Relaxed structures from a DFT study of interstitial O near the interface of amorphous HfO2 on amorphous InGaZnO4

They can include metastable forms and reference structures, such as a clean host or a free molecule. Learned potentials proposed many of the starting structures, and made any amorphous part.

A periodic cell (Ga40Hf80In40O321Zn40, charge -1, net moment 1 μB), relaxed in HSE06:
521
Lattice="11 11 0 -11 11 0 0 0 26.3517" pbc="T T T"
O -3.07 12.078 0.039
O -4.935 8.423 0.083
O 6.056 8.429 0.121
O 7.906 12.093 0.06
In -9.284 9.335 0.247
In 1.715 9.342 0.228
O 4.34 5.758 0.441
O 4.351 16.745 0.43
O -5.809 11.11 0.483
O 5.202 11.097 0.481
Ga 0.848 4.338 0.725
O -7.569 8.296 0.668
O 3.425 8.306 0.671
Ga 0.846 15.337 0.715
In -1.415 2.12 0.93
O -0.612 5.625 0.877
In -1.394 13.097 0.93
O -0.623 16.605 0.87
Zn -5.782 13.046 1.029
Zn 5.236 13.038 1.007
O 0.186 7.994 1.111
O 0.189 18.975 1.131
O -3.329 9.79 1.492
O 7.675 9.805 1.518
Zn -4.023 7.5 1.576
Zn 6.964 7.466 1.582
O -3.813 5.426 1.678
O -3.815 16.405 1.682
In -6.16 9.576 1.805
In 4.849 9.571 1.815
In -1.294 9.552 1.872
O -10.264 10.3 1.861
O 0.754 10.303 1.854
In -9.117 12.04 1.928
In 1.897 12.037 1.924
In -1.299 20.525 1.88
O 0.742 2.833 1.989
O 1.832 5.367 1.984
Zn -3.726 11.606 2.03
O 0.744 13.828 1.978
O 1.835 16.369 1.971
Zn 7.274 11.607 2.069
Ga -2.002 5.519 2.217
In 3.624 6.618 2.217
O 3.65 13.149 2.203
O -7.363 13.152 2.225
Ga -2.001 16.499 2.217
In 3.634 17.612 2.21
O -2.221 7.456 2.309
O -2.232 18.439 2.315
Ga 0.636 6.773 2.444
O -4.38 13.416 2.392
O 6.613 13.42 2.376
Ga 0.647 17.765 2.464
O -1.761 3.68 2.64
O -1.764 14.654 2.644
O -1.727 11.838 2.652
O 9.253 11.895 2.692
O -5.643 7.758 2.766
O 5.353 7.75 2.779
O -7.795 10.442 2.822
O 3.216 10.442 2.827
Zn 2.951 3.79 2.902
Zn 2.95 14.787 2.87
Zn -4.795 15.215 2.94
Zn 6.212 15.217 2.916
O 1.972 7.825 3.104
O 1.978 18.83 3.108
O -5.141 10.846 3.362
O 5.865 10.844 3.4
O 4.507 15.879 3.44
O 4.504 4.893 3.465
O -0.539 5.935 3.626
Ga -9.366 9.62 3.574
Ga 1.64 9.615 3.569
O -0.54 16.919 3.624
Zn -6.761 11.921 3.724
Zn 4.248 11.931 3.712
In 0.101 3.856 3.802
Zn 8.168 13.446 3.847
In 0.1 14.84 3.799
O -0.689 9.287 3.923
Zn -2.852 13.448 3.87
O -0.711 20.287 3.931
O -9.774 11.594 4.11
O 1.233 11.608 4.098
O -3.341 5.99 4.53
In -1.884 7.596 4.515
O -3.346 16.974 4.544
In -1.894 18.585 4.522
O 1.991 4.023 4.582
In -0.794 11.364 4.596
In 10.201 11.361 4.615
O 1.995 15.002 4.556
In -5.209 7.193 4.738
In 5.791 7.18 4.746
Ga -4.142 10.384 4.804
O 3.679 6.839 4.929
Ga 6.847 10.37 4.851
O 3.675 17.813 4.897
O 7.281 8.638 4.978
O -3.707 8.653 4.953
O 6.79 14.267 5.028
O -4.233 14.276 5.055
O -0.771 2.627 5.201
O -2.815 11.673 5.217
O -0.797 13.625 5.194
O 8.186 11.649 5.254
O -8.933 9.421 5.421
O 2.078 9.429 5.419
O -7.264 12.694 5.407
O 3.756 12.696 5.402
In 3.63 4.844 5.548
In 3.641 15.818 5.518
Ga -3.737 4.81 5.887
Ga -3.748 15.814 5.923
Ga 3.005 8.014 6.122
In -8.974 11.6 6.112
In 2.03 11.611 6.09
Zn -5.567 13.144 6.081
Zn 5.454 13.14 6.07
Ga 2.996 18.99 6.086
O -5.368 5.601 6.276
O -5.036 11.091 6.256
O 5.981 11.071 6.33
O -5.373 16.624 6.305
O -1.084 7.48 6.458
O -0.016 10.72 6.477
O -1.086 18.483 6.458
O -0.027 21.728 6.508
O -6.237 8.436 6.644
O 4.748 8.47 6.713
Zn 0.392 8.767 6.756
Zn 0.388 19.77 6.779
Ga -0.34 3.017 6.957
Ga -0.4 14.028 6.957
Ga -3.258 11.949 7.088
Ga 7.758 11.951 7.105
O 1.825 18.386 7.339
O 0.086 4.739 7.412
O -2.659 4.861 7.382
O 1.818 7.392 7.354
Ga -6.103 10.108 7.398
O 0.063 15.745 7.384
O -2.675 15.865 7.414
Ga 4.878 10.136 7.473
O 3.291 15.458 7.524
O 1.022 1.897 7.633
O 3.304 4.482 7.558
Ga -1.228 6.058 7.57
O 0.988 12.904 7.598
Ga -1.248 17.067 7.577
Zn -5.451 6.946 7.705
Zn 5.528 6.961 7.74
O -7.837 10.67 7.693
O 3.138 10.703 7.705
O -4.528 13.195 7.731
O 6.49 13.223 7.705
O -1.786 2.141 7.776
O -1.829 13.139 7.776
O -2.514 10.543 8.014
Zn 1.74 16.566 8.043
Zn 1.755 5.58 8.106
O 8.471 10.572 8.09
In -0.601 11.352 8.403
In 10.416 11.36 8.461
O -3.811 7.223 8.661
O 7.168 7.282 8.683
O 0.613 9.503 8.813
O 0.621 20.504 8.824
In -3.192 3.435 8.927
O -5.159 10.343 8.9
O 5.748 10.4 9.039
In -3.248 14.45 9.012
Zn 2.042 2.217 9.233
Ga 4.228 4.51 9.235
O 4.458 6.448 9.249
In -3.432 9.142 9.21
Zn 2.011 13.24 9.168
Ga 4.196 15.5 9.217
O 4.49 17.389 9.201
O -0.734 6.623 9.312
In 7.551 9.18 9.273
Ga -8.594 9.99 9.268
Ga 2.379 9.985 9.261
O -0.737 17.66 9.301
Zn -5.506 12.308 9.389
Zn 5.496 12.371 9.462
O 3.925 13.662 9.547
O -7.06 13.669 9.606
O -4.926 15.514 9.884
Ga -0.092 8.289 10.032
O -7.374 8.842 10.009
O 3.625 8.899 10.036
O 6.1 15.445 9.98
O 2.384 5.366 10.114
O 2.374 16.35 10.056
Ga -0.097 19.312 10.054
O -8.862 11.446 10.282
O 2.147 11.453 10.286
O 7.176 12.937 10.287
O -0.893 11.86 10.355
O 10.106 11.876 10.418
O -3.916 12.969 10.381
In -4.693 6.553 10.523
In 6.32 6.559 10.533
Ga 3.148 7.111 10.545
O -1.724 8.963 10.533
O -1.82 14.917 10.482
Ga 3.123 18.076 10.499
O -1.967 3.932 10.583
O -1.726 19.988 10.584
Ga -1.349 16.658 10.743
Ga -1.369 5.66 10.771
O 1.32 2.712 10.992
O -4.509 8.688 11.035
O 1.355 13.74 10.951
O 1.383 7.883 11.062
O 6.474 8.749 11.082
Ga 4.911 9.82 11.124
O -6.095 11.45 11.064
O 1.379 18.865 11.063
Ga -6.102 9.65 11.18
In -2.647 11.681 11.333
O 5.013 11.653 11.307
In 8.339 11.669 11.379
Zn 0.639 11.57 11.546
Ga 1.703 4.366 11.627
O -2.837 6.382 11.587
Zn -10.318 11.618 11.602
In 3.365 12.84 11.588
Ga 1.703 15.4 11.616
O -2.815 17.383 11.572
In -7.506 12.801 11.664
Zn 6.739 14.334 11.698
O -6.496 6.69 11.786
O 0.002 5.186 11.899
O 4.542 6.701 11.866
O 0.024 16.227 11.901
Zn -4.46 13.986 12.025
O 3.466 3.892 12.194
O 3.465 14.92 12.165
In -1.082 14.258 12.435
In -1.129 3.23 12.45
In -2.443 8.411 12.462
In -2.418 19.409 12.513
O 0.242 9.933 12.564
O 0.273 20.932 12.57
O 4.255 9.407 12.816
Ga 4.455 5.205 12.901
Ga 1.009 8.316 12.948
O -6.7 9.357 12.904
O -2.936 10.455 12.909
O -2.851 13.156 12.895
O 7.892 13.16 12.895
Ga 4.433 16.254 12.883
O 8.09 10.481 13.002
Ga 1.043 19.311 12.953
O -5.471 12.529 13.069
O -0.182 12.544 13.149
O 6.148 15.525 13.136
O -0.292 1.549 13.221
O -4.834 15.506 13.201
O -0.638 7.451 13.318
O -8.481 11.966 13.283
O 2.662 12.037 13.362
O -0.618 18.474 13.355
O 1.989 6.713 13.451
Zn 5.535 8.246 13.522
O 2.022 17.713 13.455
O 1.135 3.893 13.617
O 1.139 14.897 13.611
Zn -3.248 5.768 13.687
Zn -3.238 16.751 13.657
O -3.717 7.613 13.832
O 7.232 7.591 13.799
Zn -5.371 8.383 13.788
Zn -0.888 10.748 13.854
Zn 10.205 10.693 13.93
O -1.614 4.588 13.975
O -1.599 15.62 13.976
Hf 0.219 5.716 14.112
Hf 0.247 16.729 14.129
Zn -7.741 10.348 14.163
Zn 3.265 10.325 14.152
Hf 1.377 2.093 14.483
Hf 1.375 13.088 14.478
Hf 7.376 11.982 14.621
Hf -3.775 12.06 14.555
O 4.239 5.559 14.72
O 1.826 8.873 14.735
O 4.278 16.581 14.708
O 1.848 19.863 14.75
O 5.6 13.275 15.092
Hf 2.967 7.168 15.262
O -2.188 10.949 15.284
O -5.393 13.357 15.284
Hf 3.015 18.203 15.29
O 4.711 8.225 15.355
O 8.887 10.873 15.387
Hf 5.65 15.256 15.395
O -6.25 8.259 15.523
O -10.418 11.303 15.505
O 0.567 11.313 15.522
Hf -5.349 15.327 15.474
O -3.65 5.149 15.633
O 6.029 10.85 15.725
O -2.678 13.412 15.694
O 8.383 13.351 15.718
O -3.655 16.248 15.676
O 1.644 5.686 15.822
O -5.009 10.863 15.754
O 1.665 16.717 15.822
O -0.801 5.997 15.899
O -8.188 13.595 15.871
O 2.81 13.604 15.886
O 0.011 13.786 15.93
O -0.789 17.01 15.909
O 0.038 2.779 15.95
O -7.791 10.795 16.063
O 3.279 10.75 16.069
Hf -1.819 4.259 16.179
Hf -1.842 15.285 16.171
Hf -1.145 12.161 16.496
Hf 4.477 12.266 16.536
Hf -1.066 1.139 16.558
Hf -6.524 12.237 16.599
Hf 1.277 9.75 16.683
Hf -9.697 9.765 16.713
Hf 5.834 9.061 16.801
O -3.468 7.837 16.925
O 7.502 8.053 16.955
Hf -5.013 9.126 16.988
O 2.388 7.877 17.136
O -0.212 8.258 17.116
O -0.207 19.269 17.13
O 2.403 18.879 17.17
O 5.382 15.346 17.341
Hf 0.588 6.414 17.429
O -5.613 15.417 17.412
Hf 0.587 17.421 17.424
Hf 1.742 3.349 17.494
Hf 1.707 14.323 17.509
O -0.119 4.349 17.659
O -0.142 15.339 17.666
O -0.716 10.595 17.756
O 10.438 10.61 17.812
O -2.687 4.626 17.954
O 5.091 7.452 17.953
O 5.815 12.509 18.041
O -2.708 15.632 17.961
O -5.833 7.538 18.076
Hf -2.001 8.701 18.118
O -5.13 12.547 18.075
Hf -1.96 19.771 18.14
Hf -4.236 6.123 18.157
Hf -4.264 17.139 18.19
O -1.684 1.973 18.299
O -3.471 10.098 18.297
O -1.726 12.951 18.285
O -7.528 13.304 18.284
O 3.43 13.298 18.291
O -8.833 10.284 18.396
O 2.159 10.277 18.365
O 5.048 9.976 18.507
O -6.1 10.093 18.51
O 2.096 5.155 18.553
O 7.918 10.404 18.556
O 2.08 16.137 18.553
O 1.025 2.012 18.711
O 0.969 12.953 18.702
Hf 3.522 8.525 19.015
Hf -7.488 8.55 19.034
Hf 5.196 14.249 19.151
Hf -5.777 14.264 19.186
O -2.871 18.218 19.229
Hf -1.177 3.749 19.292
O -0.416 6.16 19.326
O -2.862 7.174 19.255
Hf -1.222 14.743 19.279
O -0.415 17.191 19.312
Hf -1.17 11.419 19.627
O -5.182 5.31 19.716
O 1.663 7.776 19.696
Hf -4.721 11.282 19.695
Hf 6.299 11.283 19.745
Hf 9.671 11.403 19.652
Hf 2.555 11.844 19.706
Hf -8.443 11.86 19.706
O 1.663 18.797 19.724
O -5.154 16.34 19.761
O -1.006 9.104 19.9
O -1.021 20.047 19.969
O 6.812 13.521 20.174
O -4.164 13.565 20.221
Hf 1.37 5.771 20.364
O -6.441 12.309 20.396
O 4.545 12.287 20.387
Hf 1.357 16.786 20.356
O -2.371 4.742 20.534
O -2.368 15.78 20.526
O 3.003 9.935 20.607
O -8.026 9.957 20.648
O -10.482 11.203 20.646
O -1.292 2.188 20.746
O 0.396 4.054 20.738
O -6.756 7.646 20.7
O 4.245 7.621 20.668
O -2.858 11.073 20.687
O 0.587 11.186 20.65
O -1.261 13.171 20.737
O 0.376 15.069 20.721
O 4.165 14.846 20.801
O -6.845 14.861 20.809
Hf -1.75 6.625 20.937
O 8.092 11.187 20.919
Hf -1.748 17.677 20.913
Hf 0.796 9.121 21.031
Hf 0.795 20.152 21.05
O 5.984 9.934 21.439
O -5.001 9.964 21.444
O -8.726 13.02 21.406
O 2.269 13.04 21.388
Hf 4.651 5.755 21.608
Hf 4.663 16.746 21.583
Hf -3.504 3.564 21.746
O 0.145 7.055 21.741
Hf -3.484 14.624 21.778
O 0.142 18.047 21.754
Hf 0.376 2.237 21.871
O -3.059 7.833 21.859
Hf 0.384 13.294 21.883
O -3.066 18.837 21.888
O 2.525 5.945 21.984
O 2.531 16.936 21.969
O -4.499 5.241 22.286
Hf -6.814 9.246 22.265
Hf 4.186 9.24 22.254
Hf -3.088 9.788 22.314
Hf -6.873 13.355 22.335
Hf 4.117 13.353 22.324
O -4.52 16.256 22.321
Hf 7.899 9.792 22.389
O -0.908 9.582 22.53
O 2.079 8.701 22.595
O 2.078 19.698 22.617
O -0.93 20.573 22.581
O 4.028 11.243 22.849
O -2.069 5.63 22.86
O -6.95 11.251 22.858
O 6.152 13.445 22.898
O -4.829 13.467 22.917
O -2.088 16.607 22.851
O -5.904 7.415 23.104
O 5.073 7.415 23.099
O -2.286 2.893 23.223
O 4.133 4.304 23.229
O -2.239 13.886 23.205
O 4.141 15.304 23.213
Hf 1.526 6.981 23.445
O 0.6 11.85 23.45
Hf 1.528 17.966 23.431
O 0.6 0.826 23.464
O 0.392 3.392 23.533
O 0.422 14.429 23.541
Hf -3.768 6.758 23.567
Hf -3.765 17.755 23.582
O -2.483 11.151 23.939
O 8.508 11.132 24.016
O -3.733 8.813 24.064
O 7.229 8.8 24.112
Hf -1.314 4.417 24.328
Hf -0.605 10.432 24.341
O -7.752 13.126 24.311
O 3.252 13.134 24.304
Hf -1.315 15.432 24.333
Hf 10.395 10.425 24.38
O -7.031 9.291 24.511
O 3.959 9.291 24.512
Hf -3.63 12.982 24.539
O 0.079 6.036 24.575
O -4.872 11.342 24.595
O 6.12 11.34 24.589
Hf 7.331 13.005 24.568
O 0.085 17.038 24.581
O 2.94 6.371 24.7
O 2.947 17.354 24.687
O -5.121 5.869 24.892
O 5.879 5.887 24.913
O 0.617 8.649 24.876
Hf -6.87 11.262 24.883
Hf 4.127 11.259 24.873
O 0.615 19.649 24.903
Hf 1.193 2.07 25.006
Hf 1.199 13.07 25.004
Hf 3.967 4.382 25.19
O -2.521 6.415 25.247
Hf 3.976 15.372 25.173
O -2.504 17.403 25.241
Hf -6.437 7.437 25.321
Hf 4.565 7.449 25.332
O -2.804 3.657 25.534
O -2.823 14.655 25.501
Hf -0.848 7.296 25.842
O -1.696 9.271 25.848
Hf -3.716 10.029 25.762
Hf 7.277 10.046 25.791
O -5.494 14.129 25.8
O 5.534 14.106 25.759
O -0.194 0.802 25.933
O -0.296 3.337 25.939
O -0.186 11.784 25.91
O -0.301 14.322 25.935
Hf -0.841 18.291 25.854
O -1.701 20.257 25.885
O 2.223 3.71 26.002
O 2.228 14.71 26
O -8.617 11.388 26.132
O 2.388 11.397 26.124
Zn -4.191 4.818 26.241
Zn -4.215 15.784 26.249
